Relaxed structures: Pnma Sb2S3(100) on P4/nmm SrHCl(001)

3 cells of Sb2S3(100) on 8 of SrHCl(001), with [010] along [110]; the film is strained by +3.0% and +0.3% in the plane and −1.0% along its normal. The learned potential PET-MAD placed the film on the substrate, for up to three pairs of terminations. DFT then relaxed up to 6 Å on each side of the interface, with the rest of the substrate held and the rest of the film rigid, and the same atoms of each slab alone.

The interface (48 Cl, 48 H, 72 S, 48 Sb and 48 Sr atoms), relaxed in r2SCAN+rVV10:
264
Lattice="8.1691 8.1691 0 -8.1691 8.1691 0 0 0 56" pbc="T T F"
Cl -2.04 4.09 6.575
Cl 2.045 4.09 6.575
Cl -6.124 8.174 6.575
Cl -2.04 8.174 6.575
Cl 2.045 8.174 6.575
Cl 6.129 8.174 6.575
Cl -2.04 12.259 6.575
Cl 2.045 12.259 6.575
Sr 0.003 2.046 7.688
Sr -4.081 6.13 7.688
Sr 0.003 6.13 7.688
Sr 4.088 6.13 7.688
Sr -4.081 10.215 7.688
Sr 0.003 10.215 7.688
Sr 4.088 10.215 7.688
Sr 0.003 14.299 7.688
H 0.001 0.001 9.093
H -2.044 2.044 9.091
H 2.04 2.044 9.091
H -4.084 4.086 9.093
H 0.001 4.086 9.093
H 4.085 4.086 9.093
H -6.129 6.129 9.091
H -2.044 6.129 9.091
H 2.04 6.129 9.091
H 6.125 6.129 9.091
H -4.084 8.17 9.093
H 0.001 8.17 9.093
H 4.085 8.17 9.093
H -2.044 10.213 9.091
H 2.04 10.213 9.091
H 0.001 12.255 9.093
Sr -2.043 4.087 10.487
Sr 2.041 4.087 10.487
Sr -6.128 8.171 10.487
Sr -2.043 8.171 10.487
Sr 2.041 8.171 10.487
Sr 6.126 8.171 10.487
Sr -2.043 12.256 10.487
Sr 2.041 12.256 10.487
Cl 0 2.042 11.539
Cl -4.085 6.127 11.539
Cl 0 6.127 11.539
Cl 4.085 6.127 11.539
Cl -4.085 10.211 11.539
Cl 0 10.211 11.539
Cl 4.085 10.211 11.539
Cl 0 14.296 11.539
Cl -2.042 4.085 13.596
Cl 2.042 4.085 13.596
Cl -6.127 8.169 13.596
Cl -2.042 8.169 13.596
Cl 2.042 8.169 13.596
Cl 6.127 8.169 13.596
Cl -2.042 12.254 13.596
Cl 2.042 12.254 13.596
Sr 0 2.042 14.63
Sr -4.085 6.127 14.63
Sr 0 6.127 14.63
Sr 4.085 6.127 14.63
Sr -4.085 10.211 14.63
Sr 0 10.211 14.63
Sr 4.085 10.211 14.63
Sr 0 14.296 14.63
H 0 0 16.038
H -2.042 2.042 16.038
H 2.042 2.042 16.038
H -4.085 4.085 16.038
H 0 4.085 16.038
H 4.085 4.085 16.038
H -6.127 6.127 16.038
H -2.042 6.127 16.038
H 2.042 6.127 16.038
H 6.127 6.127 16.038
H -4.085 8.169 16.038
H 0 8.169 16.038
H 4.085 8.169 16.038
H -2.042 10.211 16.038
H 2.042 10.211 16.038
H 0 12.254 16.038
Sr -2.042 4.085 17.447
Sr 2.042 4.085 17.447
Sr -6.127 8.169 17.447
Sr -2.042 8.169 17.447
Sr 2.042 8.169 17.447
Sr 6.127 8.169 17.447
Sr -2.042 12.254 17.447
Sr 2.042 12.254 17.447
Cl 0 2.042 18.481
Cl -4.085 6.127 18.481
Cl 0 6.127 18.481
Cl 4.085 6.127 18.481
Cl -4.085 10.211 18.481
Cl 0 10.211 18.481
Cl 4.085 10.211 18.481
Cl 0 14.296 18.481
Cl -2.042 4.085 20.538
Cl 2.042 4.085 20.538
Cl -6.127 8.169 20.538
Cl -2.042 8.169 20.538
Cl 2.042 8.169 20.538
Cl 6.127 8.169 20.538
Cl -2.042 12.254 20.538
Cl 2.042 12.254 20.538
Sr -0.002 2.048 21.55
Sr -4.09 10.218 21.532
Sr -0.004 14.299 21.528
Sr -4.089 6.121 21.569
Sr 0.005 6.121 21.583
Sr 4.08 6.127 21.553
Sr 0.008 10.214 21.566
Sr 4.096 10.199 21.587
H -4.093 8.201 22.936
H -2.068 10.22 22.937
H -0.003 12.29 22.936
H 2 14.3 22.934
H -2.002 2.035 22.964
H 2.048 2.058 22.962
H -4.07 4.078 22.964
H 0.004 4.061 22.972
H 4.072 4.077 22.962
H -2.052 6.115 22.957
H 2.064 6.122 22.973
H 4.093 8.13 22.965
H 0.014 8.177 22.956
H 8.16 8.161 22.961
H 2.05 10.195 22.963
H -2.032 14.302 22.962
Sr -6.152 8.19 24.306
Sr -2.044 8.175 24.294
Sr -2.057 12.274 24.312
Sr 2.042 12.251 24.323
Sr -2.026 4.066 24.388
Sr 2.045 4.081 24.374
Sr 2.063 8.15 24.392
Sr 6.146 8.152 24.363
Cl -0.008 6.127 25.344
Cl -4.197 6.187 25.266
Cl 4.163 10.137 25.326
Cl -0.037 10.305 25.274
Cl 0.042 2.022 25.509
Cl 4.11 6.078 25.496
Cl -4.055 10.192 25.529
Cl 0.024 14.264 25.569
S 2.546 11.467 27.918
S -0.113 8.618 28.037
S -2.759 5.909 28.07
Sb -5.395 5.815 28.606
S 3.25 8.008 28.61
Sb 0.014 11.244 28.594
S -2.155 2.567 28.65
Sb -2.662 8.483 28.658
S 0.6 5.229 28.808
S 0.116 13.897 29.626
S -5.372 8.504 29.678
S -2.665 11.186 29.66
Sb 3.845 10.157 29.766
Sb -1.594 4.683 29.934
Sb 1.14 7.438 29.895
Sb -0.184 0.574 30.524
Sb 2.533 3.307 30.533
Sb 5.258 6.024 30.522
S -4.793 5.197 30.888
S 0.64 10.631 30.872
S -2.084 7.909 30.95
S 5.646 8.348 31.509
S 0.245 2.838 31.581
S 2.988 5.609 31.568
Sb -4.704 7.805 31.934
Sb -1.97 10.526 31.923
Sb 0.789 13.209 31.894
S -7.349 7.682 32.534
S -1.853 13.174 32.523
S -4.595 10.441 32.562
S -1.823 4.946 33.565
S 0.899 7.669 33.565
S 3.623 10.392 33.565
Sb -1.923 2.35 34.2
Sb 0.8 5.073 34.2
Sb 3.523 7.796 34.2
S -5.197 5.592 34.474
S -2.474 8.315 34.474
S 0.249 11.038 34.474
S 0.681 2.44 35.278
S 3.404 5.163 35.278
S 6.127 7.886 35.278
Sb -2.931 6.046 35.53
Sb -0.208 8.769 35.53
Sb 2.515 11.492 35.53
Sb -7.174 7.591 36.227
Sb -4.45 10.314 36.227
Sb -1.727 13.037 36.227
S -2.615 3.024 36.462
S 0.108 5.747 36.462
S 2.831 8.47 36.462
S -4.915 8.057 37.294
S -2.192 10.781 37.294
S 0.531 13.504 37.294
Sb -0.007 3.101 37.548
Sb 2.716 5.824 37.548
Sb 5.439 8.547 37.548
S -0.106 0.516 38.202
S 2.617 3.239 38.202
S 5.34 5.962 38.202
S -2.843 5.973 39.239
S -0.12 8.696 39.239
S 2.603 11.419 39.239
Sb -5.471 5.834 39.888
Sb -2.748 8.557 39.888
Sb -0.025 11.28 39.888
S -2.193 2.613 40.142
S 0.53 5.336 40.142
S 3.253 8.059 40.142
S -5.356 8.479 40.958
S -2.633 11.202 40.958
S 0.09 13.925 40.958
Sb -1.735 4.877 41.204
Sb 0.988 7.6 41.204
Sb 3.711 10.323 41.204
Sb -0.219 0.609 41.898
Sb 2.504 3.332 41.898
Sb 5.227 6.055 41.898
S -4.769 5.164 42.15
S -2.046 7.887 42.15
S 0.677 10.611 42.15
S 0.242 2.87 42.952
S 2.965 5.593 42.952
S 5.688 8.316 42.952
Sb -4.667 7.799 43.217
Sb -1.944 10.522 43.217
Sb 0.779 13.245 43.217
S -7.28 7.676 43.864
S -4.557 10.399 43.864
S -1.834 13.122 43.864
S -1.886 5 44.865
S 0.837 7.723 44.865
S 3.56 10.446 44.865
Sb -1.985 2.367 45.52
Sb 0.738 5.09 45.52
Sb 3.461 7.813 45.52
S -5.246 5.636 45.874
S -2.523 8.36 45.874
S 0.2 11.083 45.874
S 0.613 2.504 46.564
S 3.336 5.227 46.564
S 6.059 7.95 46.564
Sb -2.929 6.041 46.872
Sb -0.206 8.764 46.872
Sb 2.517 11.487 46.872
Sb -7.085 7.483 47.635
Sb -4.362 10.206 47.635
Sb -1.639 12.929 47.635
S -2.684 3.075 47.763
S 0.039 5.798 47.763
S 2.762 8.521 47.763
Sb -0.004 3.111 48.837
Sb 2.719 5.834 48.837
S -4.928 8.047 48.792
Sb 5.441 8.557 48.837
S -2.204 10.77 48.792
S 0.518 13.493 48.792
S -0.168 0.56 49.497
S 2.555 3.283 49.497
S 5.278 6.006 49.497

The strained slab of Pnma Sb2S3(100) alone (72 S and 48 Sb atoms), relaxed in r2SCAN+rVV10:
120
Lattice="8.1691 8.1691 0 -8.1691 8.1691 0 0 0 35.84" pbc="T T F"
S -2.873 5.969 7.131
S -0.149 8.692 7.131
S 2.574 11.415 7.131
Sb -5.431 5.803 7.8
Sb -2.707 8.525 7.799
Sb 0.015 11.249 7.799
S -2.189 2.559 7.865
S 0.533 5.283 7.865
S 3.257 8.006 7.865
S -5.388 8.484 8.867
S -2.664 11.207 8.868
S 0.058 13.93 8.868
Sb -1.643 4.736 9.007
Sb 1.081 7.459 9.006
Sb 3.804 10.182 9.007
Sb -0.215 0.592 9.76
Sb 2.508 3.314 9.76
Sb 5.231 6.037 9.761
S -4.82 5.192 10.072
S -2.096 7.916 10.072
S 0.626 10.639 10.071
S 0.205 2.894 10.769
S 2.927 5.617 10.77
S 5.651 8.34 10.77
Sb -4.703 7.792 11.119
Sb -1.979 10.515 11.12
Sb 0.743 13.238 11.12
S -7.335 7.708 11.76
S -4.611 10.431 11.761
S -1.889 13.154 11.761
S -1.83 4.934 12.774
S 0.893 7.657 12.774
S 3.616 10.38 12.774
Sb -1.929 2.338 13.41
Sb 0.794 5.061 13.41
Sb 3.517 7.784 13.41
S -5.204 5.58 13.684
S -2.481 8.303 13.684
S 0.242 11.026 13.684
S 0.675 2.428 14.488
S 3.398 5.151 14.488
S 6.121 7.874 14.488
Sb -2.937 6.034 14.74
Sb -0.214 8.757 14.74
Sb 2.509 11.48 14.74
Sb -7.18 7.579 15.437
Sb -4.457 10.302 15.437
Sb -1.734 13.025 15.437
S -2.622 3.012 15.672
S 0.101 5.735 15.672
S 2.824 8.458 15.672
S -4.922 8.046 16.504
S -2.199 10.769 16.504
S 0.524 13.492 16.504
Sb -0.014 3.089 16.758
Sb 2.709 5.812 16.758
Sb 5.432 8.535 16.758
S -0.112 0.504 17.412
S 2.611 3.227 17.412
S 5.334 5.95 17.412
S -2.849 5.961 18.449
S -0.126 8.684 18.449
S 2.597 11.407 18.449
Sb -5.478 5.822 19.098
Sb -2.755 8.545 19.098
Sb -0.032 11.268 19.098
S -2.2 2.601 19.352
S 0.523 5.324 19.352
S 3.246 8.047 19.352
S -5.363 8.467 20.168
S -2.64 11.19 20.168
S 0.083 13.913 20.168
Sb -1.742 4.865 20.414
Sb 0.981 7.588 20.414
Sb 3.704 10.311 20.414
Sb -0.225 0.597 21.108
Sb 2.498 3.32 21.108
Sb 5.221 6.043 21.108
S -4.776 5.152 21.36
S -2.053 7.875 21.36
S 0.67 10.599 21.36
S 0.235 2.858 22.162
S 2.958 5.581 22.162
S 5.681 8.304 22.162
Sb -4.673 7.787 22.427
Sb -1.95 10.51 22.427
Sb 0.773 13.233 22.427
S -7.287 7.664 23.073
S -4.564 10.387 23.073
S -1.841 13.11 23.073
S -1.893 4.988 24.075
S 0.83 7.711 24.075
S 3.553 10.434 24.075
Sb -1.991 2.355 24.73
Sb 0.732 5.078 24.73
Sb 3.455 7.801 24.73
S -5.252 5.625 25.084
S -2.529 8.348 25.084
S 0.194 11.071 25.084
S 0.606 2.492 25.774
S 3.329 5.215 25.774
S 6.052 7.938 25.774
Sb -2.936 6.029 26.082
Sb -0.213 8.752 26.082
Sb 2.51 11.475 26.082
Sb -7.092 7.471 26.845
Sb -4.369 10.194 26.845
Sb -1.646 12.917 26.845
S -2.691 3.063 26.973
S 0.032 5.786 26.973
S 2.756 8.509 26.973
Sb -0.011 3.099 28.047
Sb 2.712 5.822 28.047
S -4.934 8.035 28.002
Sb 5.435 8.545 28.047
S -2.211 10.758 28.002
S 0.512 13.481 28.002
S -0.174 0.548 28.707
S 2.549 3.271 28.707
S 5.272 5.994 28.707
